Relaxed structures: P4/mmm FePd(100) on P-6m2 MoC(10-10)

3 cells of FePd(100) on 4 of MoC(10-10), with [010] along [0001]; the film is strained by +4.4% and +4.2% in the plane and −4.8% along its normal. The learned potential PET-MAD placed the film on the substrate, for up to three pairs of terminations. DFT then relaxed up to 6 Å on each side of the interface, with the rest of the substrate held and the rest of the film rigid, and the same atoms of each slab alone.

The strained slab of P4/mmm FePd(100) alone (15 Fe and 15 Pd atoms), relaxed in r2SCAN+rVV10:
30
Lattice="2.8197 0 0 0 11.6351 0 0 0 25.6" pbc="T T F"
Fe 1.413 3.78 7.143
Fe 1.413 7.658 7.143
Fe 1.413 11.537 7.143
Pd 0.003 1.841 8.067
Pd 0.003 5.719 8.067
Pd 0.003 9.597 8.067
Fe 1.413 3.78 9.533
Fe 1.413 7.658 9.533
Fe 1.413 11.537 9.533
Pd 0.003 1.841 10.786
Pd 0.003 5.719 10.786
Pd 0.003 9.598 10.786
Fe 1.413 3.78 12.157
Fe 1.413 7.658 12.157
Fe 1.413 11.537 12.157
Pd 0.003 1.841 13.443
Pd 0.003 5.719 13.443
Pd 0.003 9.598 13.443
Fe 1.413 3.78 14.729
Fe 1.413 7.658 14.729
Fe 1.413 11.537 14.729
Pd 0.003 1.841 16.014
Pd 0.003 5.719 16.014
Pd 0.003 9.598 16.014
Fe 1.413 3.78 17.3
Fe 1.413 7.658 17.3
Fe 1.413 11.537 17.3
Pd 0.003 1.841 18.586
Pd 0.003 5.719 18.586
Pd 0.003 9.598 18.586
